Relaxed crystal structures

VTe2 (Pa-3), relaxed in r2SCAN+rVV10:
{"group": "Pa-3", "cell": {"a": 6.763}, "sites": [["V", "4a", 0, 0, 0], ["Te", "8c", 0.3801, 0.3801, 0.3801]]}

KV2Te2 (I4/mmm), relaxed in r2SCAN+rVV10:
{"group": "I4/mmm", "cell": {"a": 4.005, "c": 15.886}, "sites": [["K", "2a", 0, 0, 0], ["V", "4d", 0, 0.5, 0.25], ["Te", "4e", 0, 0, 0.3655]]}

Mn2VSbTe2 (Cmcm), relaxed in r2SCAN+rVV10:
{"group": "Cmcm", "cell": {"a": 12.368, "b": 7.262, "c": 6.045}, "sites": [["V", "4a", 0, 0, 0], ["Mn", "8e", 0.3371, 0, 0], ["Sb", "4c", 0, 0.3318, 0.25], ["Te", "8g", 0.1645, 0.8363, 0.25]]}

Cr2VTe3 (P63/mcm), relaxed in r2SCAN+rVV10:
{"group": "P6_3/mcm", "cell": {"a": 7.086, "c": 6.361}, "sites": [["V", "2b", 0, 0, 0], ["Cr", "4d", "1/3", "2/3", 0], ["Te", "6g", 0.3342, 0, 0.25]]}

RhVTe2 (P-3m1), relaxed in r2SCAN+rVV10:
{"group": "P-3m1", "cell": {"a": 4.024, "c": 5.939}, "sites": [["V", "1a", 0, 0, 0], ["Rh", "1b", 0, 0, 0.5], ["Te", "2d", "1/3", "2/3", 0.2611]]}

Mn2GeVTe2 (Cmcm), relaxed in r2SCAN+rVV10:
{"group": "Cmcm", "cell": {"a": 11.905, "b": 6.927, "c": 6.116}, "sites": [["V", "4a", 0, 0, 0], ["Mn", "8e", 0.3605, 0, 0], ["Ge", "4c", 0, 0.3134, 0.25], ["Te", "8g", 0.1695, 0.8329, 0.25]]}
